Relaxed structures: Cmcm V2B3(111) on Fm-3m YH2(111)

3 cells of V2B3(111) on 10 of YH2(111), with [11-2] along [2-31]; the film is strained by +0.1% and −0.5% in the plane and +0.3% along its normal. The learned potential PET-MAD placed the film on the substrate, for up to three pairs of terminations. DFT then relaxed up to 6 Å on each side of the interface, with the rest of the substrate held and the rest of the film rigid, and the same atoms of each slab alone.

The interface (90 B, 80 H, 60 V and 40 Y atoms), relaxed in r2SCAN+rVV10:
270
Lattice="-1.8355 9.5376 0 -11.013 -6.3584 0 0 0 35.84" pbc="T T F"
H -11.02 -4.236 6.97
H -7.349 -4.236 6.97
H -9.185 -1.057 6.97
H -5.514 -1.057 6.97
H -1.843 -1.057 6.97
H -11.02 2.123 6.97
H -7.349 2.123 6.97
H -3.678 2.122 6.97
H -5.514 5.302 6.97
H -1.843 5.302 6.97
Y -9.186 -3.184 7.899
Y -5.515 -3.184 7.899
Y -11.022 -0.005 7.899
Y -7.351 -0.005 7.899
Y -3.68 -0.005 7.899
Y -0.009 -0.005 7.899
Y -9.186 3.175 7.899
Y -5.515 3.175 7.899
Y -1.844 3.175 7.899
Y -3.68 6.354 7.899
H -9.192 -5.302 8.58
H -11.027 -2.123 8.58
H -7.356 -2.123 8.58
H -3.685 -2.123 8.58
H -9.192 1.056 8.58
H -5.521 1.056 8.58
H -1.85 1.056 8.58
H -7.356 4.236 8.58
H -3.685 4.236 8.58
H -1.85 7.415 8.58
H -9.186 -3.181 10.094
H -5.515 -3.181 10.094
H -11.022 -0.002 10.094
H -7.351 -0.002 10.094
H -3.68 -0.002 10.094
H -0.009 -0.002 10.094
H -9.186 3.178 10.094
H -5.515 3.178 10.094
H -1.844 3.178 10.094
H -3.68 6.357 10.094
Y -9.186 -5.302 10.866
Y -11.022 -2.122 10.866
Y -7.351 -2.123 10.866
Y -3.68 -2.122 10.866
Y -9.186 1.057 10.866
Y -5.515 1.057 10.866
Y -1.844 1.057 10.866
Y -7.351 4.236 10.866
Y -3.68 4.236 10.866
Y -1.844 7.415 10.866
H -11.021 -4.24 11.61
H -7.35 -4.24 11.61
H -9.185 -1.061 11.61
H -5.514 -1.061 11.61
H -1.843 -1.061 11.61
H -11.021 2.118 11.61
H -7.35 2.118 11.61
H -3.679 2.118 11.61
H -5.514 5.298 11.61
H -1.843 5.298 11.61
H -11.021 -2.112 13.138
H -7.362 -2.143 13.078
H -3.693 -2.121 13.092
H -1.89 1.034 13.085
H -9.151 1.062 13.149
H -5.487 1.073 13.131
H -11.051 4.201 13.084
H -7.328 4.223 13.134
H -1.818 7.412 13.12
H -3.646 4.276 13.152
Y -11.11 -4.264 13.78
Y -9.156 -1.055 13.848
Y -5.554 -1.071 13.819
Y -3.645 2.164 13.843
Y -9.201 5.276 13.765
Y -5.485 5.321 13.827
Y -3.688 8.445 13.821
Y -11.002 2.077 13.858
Y -7.306 2.106 13.859
Y -1.806 5.336 13.922
H -9.238 -3.199 14.399
H -3.693 0.022 14.483
H -7.359 6.331 14.48
H -1.857 9.483 14.513
H -10.961 -0.025 14.724
H -7.353 0.016 14.71
H -9.123 3.116 14.657
H -5.492 3.208 14.747
H -1.844 3.24 14.721
H -3.663 6.342 14.697
H -10.971 4.061 15.784
H -11.163 -4.305 15.955
H -5.528 -0.994 16.017
H -9.178 5.279 15.954
H -3.642 8.487 16.035
H -5.48 5.36 16.115
H -9.164 -1.106 16.161
H -10.918 1.863 16.209
H -7.326 2.048 16.207
H -3.594 2.266 16.166
H -1.846 5.413 16.305
Y -9.319 -3.326 16.547
Y -5.558 -3.175 16.687
Y -3.6 0.148 16.676
Y -12.725 2.993 16.707
H -7.326 4.221 16.673
H -11.026 -2.098 16.835
Y -9.162 3.202 16.931
Y -7.33 -0.123 17.071
Y -5.504 3.253 17.135
Y -3.766 6.458 17.059
H -9.107 1.01 17.219
H -5.505 1.093 17.229
Y -1.765 3.25 17.242
H -3.657 4.288 17.189
H -7.6 -2.492 17.432
H -3.894 -1.87 17.361
Y -10.951 -0.061 17.369
H -1.371 1.154 17.408
H -1.814 7.369 17.789
B -9.35 -5.056 18.699
B -2.019 -0.849 18.819
B -10.214 -3.637 19.013
V -7.887 -3.293 19.049
B -5.626 -2.98 19.069
B -6.433 -1.545 19.104
V -4.255 -1.285 19.082
B -2.887 0.555 19.126
V -0.692 0.947 19.068
B -10.754 1.613 19.545
B -11.643 3.048 19.535
B -7.084 3.625 19.491
B -7.95 5.06 19.553
B -3.434 5.771 19.568
B -4.259 7.232 19.648
V -2.044 7.643 19.68
V -9.41 3.392 19.82
V -5.725 5.485 19.76
B -7.883 -1.273 19.99
B -0.602 2.974 19.966
B -4.239 0.783 20.084
V -10.009 -1.857 20.225
B -11.172 0.11 20.262
V -6.322 0.262 20.315
V -2.715 2.364 20.304
B -3.833 4.318 20.331
V -9.016 0.637 20.423
B -7.501 2.215 20.352
V -1.683 4.872 20.425
V -5.344 2.724 20.502
B -0.012 -0.006 20.89
B -9.178 5.28 20.919
B -5.504 7.396 20.936
V -9.635 -4.586 20.972
V -2.277 -0.368 21.033
B -8.208 -2.76 21.091
V -5.96 -2.45 21.088
B -0.881 1.49 21.104
B -4.533 -0.653 21.157
B -1.421 6.676 21.604
B -8.764 2.422 21.656
B -5.091 4.535 21.65
V -11.059 2.107 21.753
V -7.372 4.206 21.767
V -3.691 6.357 21.765
B -2.271 8.155 21.849
B -9.628 3.906 21.86
B -5.95 6.012 21.858
B -9.526 -2.603 22.23
V -8.016 -0.971 22.322
B -5.845 -0.489 22.288
B -2.177 1.627 22.264
V -0.673 3.272 22.315
V -4.343 1.145 22.358
V -10.671 -0.616 22.48
V -7.002 1.489 22.519
V -3.321 3.617 22.512
B -9.167 1.005 22.581
B -5.489 3.128 22.608
B -1.823 5.255 22.569
B -10.89 4.03 23.017
B -7.21 6.14 23.028
B -3.534 8.265 23.02
V -7.64 -3.716 23.118
V -3.96 -1.603 23.127
V -0.291 0.522 23.11
B -9.899 -4.029 23.201
B -6.226 -1.922 23.23
B -2.547 0.203 23.221
B -10.463 1.185 23.75
B -6.791 3.306 23.76
B -3.113 5.425 23.754
V -9.052 2.981 23.863
V -5.381 5.1 23.863
V -1.71 7.22 23.863
B -11.311 2.661 23.962
B -7.64 4.78 23.962
B -3.969 6.899 23.962
B -11.203 -3.855 24.357
V -9.695 -2.222 24.431
B -7.532 -1.736 24.357
V -6.024 -0.103 24.431
B -3.861 0.384 24.357
V -2.353 2.017 24.431
V -8.67 0.243 24.618
V -4.999 2.362 24.618
V -1.328 4.482 24.618
B -10.837 -0.246 24.695
B -7.166 1.874 24.695
B -3.495 3.993 24.695
B -12.564 2.777 25.121
B -8.893 4.897 25.121
B -5.222 7.016 25.121
V -9.318 -4.964 25.21
V -5.647 -2.845 25.21
V -1.976 -0.725 25.21
B -7.901 -3.161 25.312
B -4.23 -1.041 25.312
B -0.559 1.078 25.312
B -12.138 -0.061 25.855
V -10.727 1.738 25.935
B -8.467 2.058 25.855
V -7.056 3.857 25.935
B -4.796 4.178 25.855
V -3.385 5.976 25.935
B -9.327 3.534 26.076
B -5.656 5.653 26.076
B -1.985 7.773 26.076
V -11.373 -3.455 26.516
B -9.204 -3.008 26.456
V -7.702 -1.335 26.516
B -5.533 -0.888 26.456
V -4.031 0.784 26.516
B -1.862 1.231 26.456
V -10.342 -1.009 26.7
V -6.671 1.11 26.7
V -3 3.23 26.7
B -8.868 0.641 26.799
B -5.197 2.76 26.799
B -1.526 4.88 26.799
V -10.959 -6.197 27.263
V -7.288 -4.077 27.263
V -3.617 -1.958 27.263
B -10.538 3.655 27.37
B -6.867 5.775 27.37
B -3.196 7.894 27.37
B -9.556 -4.414 27.538
B -5.885 -2.295 27.538
B -2.214 -0.175 27.538
V -8.679 2.582 27.95
V -5.008 4.702 27.95
V -1.337 6.821 27.95
B -11.041 2.261 28.143
B -7.37 4.38 28.143
B -3.699 6.5 28.143
B -10.154 0.847 28.162
B -6.483 2.966 28.162
B -2.812 5.086 28.162
B -10.927 -4.181 28.55
V -9.375 -2.532 28.539
B -7.256 -2.061 28.55
V -5.704 -0.413 28.539
B -3.585 0.058 28.55
V -2.033 1.707 28.539
V -8.319 -0.139 28.718
V -4.648 1.981 28.718
V -0.977 4.1 28.718
B -10.517 -0.675 28.875
B -6.846 1.444 28.875
B -3.175 3.564 28.875

The strained slab of Cmcm V2B3(111) alone (90 B and 60 V atoms), relaxed in r2SCAN+rVV10:
150
Lattice="-1.8355 9.5376 0 -11.013 -6.3584 0 0 0 23.04" pbc="T T F"
B -9.345 -5.071 6.484
B -5.674 -2.951 6.484
B -2.003 -0.832 6.484
B -10.164 -3.66 6.687
V -7.95 -3.352 6.736
B -6.493 -1.54 6.687
V -4.279 -1.233 6.736
B -2.822 0.579 6.687
V -0.608 0.887 6.736
B -11.612 2.976 7.128
B -7.941 5.096 7.128
B -4.27 7.215 7.128
B -10.74 1.565 7.246
B -7.069 3.684 7.246
B -3.398 5.804 7.246
V -9.409 3.399 7.415
V -5.738 5.518 7.415
V -2.067 7.638 7.415
B -11.551 -3.423 7.65
B -7.88 -1.304 7.65
B -4.209 0.816 7.65
V -9.994 -1.869 7.934
V -6.323 0.25 7.934
V -2.652 2.37 7.934
B -11.158 0.109 7.998
B -7.487 2.228 7.998
B -3.816 4.348 7.998
V -9.001 0.62 8.121
V -5.33 2.74 8.121
V -1.659 4.859 8.121
B -12.831 3.164 8.558
B -9.159 5.283 8.558
B -5.488 7.403 8.558
V -9.608 -4.575 8.712
V -5.937 -2.455 8.712
V -2.266 -0.336 8.712
B -8.193 -2.759 8.769
B -4.522 -0.64 8.769
B -0.851 1.48 8.769
B -8.75 2.426 9.294
B -5.079 4.546 9.294
B -1.408 6.665 9.294
V -11.031 2.112 9.444
V -7.36 4.231 9.444
V -3.689 6.35 9.444
B -9.607 3.911 9.515
B -5.936 6.03 9.515
B -2.265 8.15 9.515
B -9.5 -2.608 9.925
B -5.829 -0.488 9.925
B -2.158 1.631 9.925
V -8.002 -0.964 9.992
V -4.331 1.155 9.993
V -0.66 3.275 9.992
V -10.65 -0.623 10.171
V -6.979 1.496 10.171
V -3.308 3.616 10.171
B -9.147 1.019 10.26
B -5.476 3.138 10.26
B -1.805 5.258 10.26
B -10.865 4.03 10.685
B -7.194 6.15 10.685
B -3.523 8.269 10.685
V -7.618 -3.715 10.768
V -3.947 -1.595 10.768
V -0.276 0.524 10.768
B -9.879 -4.031 10.878
B -6.208 -1.912 10.878
B -2.537 0.208 10.878
B -10.441 1.191 11.423
B -6.77 3.31 11.423
B -3.099 5.43 11.423
V -9.034 2.985 11.527
V -5.363 5.105 11.527
V -1.692 7.224 11.527
B -11.293 2.665 11.626
B -7.622 4.785 11.626
B -3.951 6.904 11.626
B -11.184 -3.851 12.022
B -7.513 -1.731 12.022
B -3.842 0.388 12.022
V -9.676 -2.217 12.096
V -6.005 -0.098 12.096
V -2.334 2.022 12.096
V -8.652 0.248 12.283
V -4.981 2.367 12.283
V -1.31 4.486 12.283
B -10.818 -0.241 12.359
B -7.147 1.879 12.359
B -3.476 3.998 12.359
B -12.546 2.782 12.786
B -8.875 4.901 12.786
B -5.204 7.021 12.786
V -9.3 -4.96 12.875
V -5.629 -2.84 12.875
V -1.958 -0.721 12.875
B -7.882 -3.156 12.976
B -4.211 -1.037 12.976
B -0.54 1.083 12.976
B -12.119 -0.057 13.519
B -8.448 2.063 13.519
B -4.777 4.182 13.519
V -10.709 1.742 13.599
V -7.038 3.862 13.599
V -3.367 5.981 13.599
B -9.309 3.539 13.74
B -5.638 5.658 13.74
B -1.967 7.777 13.74
B -9.185 -3.003 14.12
B -5.514 -0.884 14.12
B -1.843 1.236 14.12
V -11.355 -3.45 14.18
V -7.684 -1.331 14.18
V -4.013 0.789 14.18
V -10.324 -1.004 14.364
V -6.653 1.115 14.364
V -2.982 3.235 14.364
B -8.849 0.645 14.463
B -5.178 2.765 14.463
B -1.507 4.884 14.463
V -10.941 -6.192 14.927
V -7.27 -4.073 14.927
V -3.599 -1.953 14.927
B -10.519 3.66 15.034
B -6.848 5.779 15.034
B -3.177 7.899 15.034
B -9.538 -4.41 15.202
B -5.867 -2.29 15.202
B -2.196 -0.171 15.202
V -8.66 2.587 15.614
V -4.989 4.706 15.614
V -1.318 6.826 15.614
B -10.136 0.852 15.826
B -11.023 2.265 15.807
B -6.465 2.971 15.826
B -7.352 4.385 15.807
B -2.794 5.091 15.826
B -3.681 6.504 15.807
B -10.909 -4.176 16.214
V -9.357 -2.528 16.203
B -7.238 -2.057 16.214
V -5.686 -0.408 16.203
B -3.567 0.063 16.214
V -2.015 1.711 16.203
V -8.301 -0.134 16.382
V -4.63 1.985 16.382
V -0.958 4.104 16.382
B -10.499 -0.671 16.539
B -6.828 1.449 16.539
B -3.157 3.568 16.539
